Relaxed crystal structures

Ca2FeN2 (Ibam), relaxed in r2SCAN:
{"group": "Ibam", "cell": {"a": 5.865, "b": 9.54, "c": 5.012}, "sites": [["Ca", "8j", 0.1484, 0.351, 0], ["Fe", "4a", 0, 0, 0.25], ["N", "8j", 0.2274, 0.1059, 0]]}

Ca2FeN2 (I4/mmm), relaxed in r2SCAN:
{"group": "I4/mmm", "cell": {"a": 3.53, "c": 12.564}, "sites": [["Fe", "2a", 0, 0, 0], ["Ca", "4e", 0, 0, 0.3411], ["N", "4e", 0, 0, 0.1439]]}

Mg2MnN2 (C2/m), relaxed in r2SCAN:
{"group": "C2/m", "cell": {"a": 9.77, "b": 4.241, "c": 6.203, "beta": 112.94}, "sites": [["Mn", "4i", 0.1513, 0, 0.0998], ["N", "4i", 0.3209, 0, 0.3936], ["N", "4i", 0.9972, 0, 0.2206], ["Mg", "4i", 0.4885, 0, 0.2712], ["Mg", "4i", 0.1681, 0, 0.5714]]}

K2BN2 (I4/mmm), relaxed in r2SCAN:
{"group": "I4/mmm", "cell": {"a": 4.032, "c": 11.832}, "sites": [["B", "2a", 0, 0, 0], ["K", "4e", 0, 0, 0.3504], ["N", "4e", 0, 0, 0.1131]]}

KMg2N2 (C2/m), relaxed in r2SCAN:
{"group": "C2/m", "cell": {"a": 6.047, "b": 3.692, "c": 6.891, "beta": 93.92}, "sites": [["K", "2a", 0, 0, 0], ["Mg", "4i", 0.32, 0, 0.6318], ["N", "4i", 0.3369, 0, 0.3156]]}
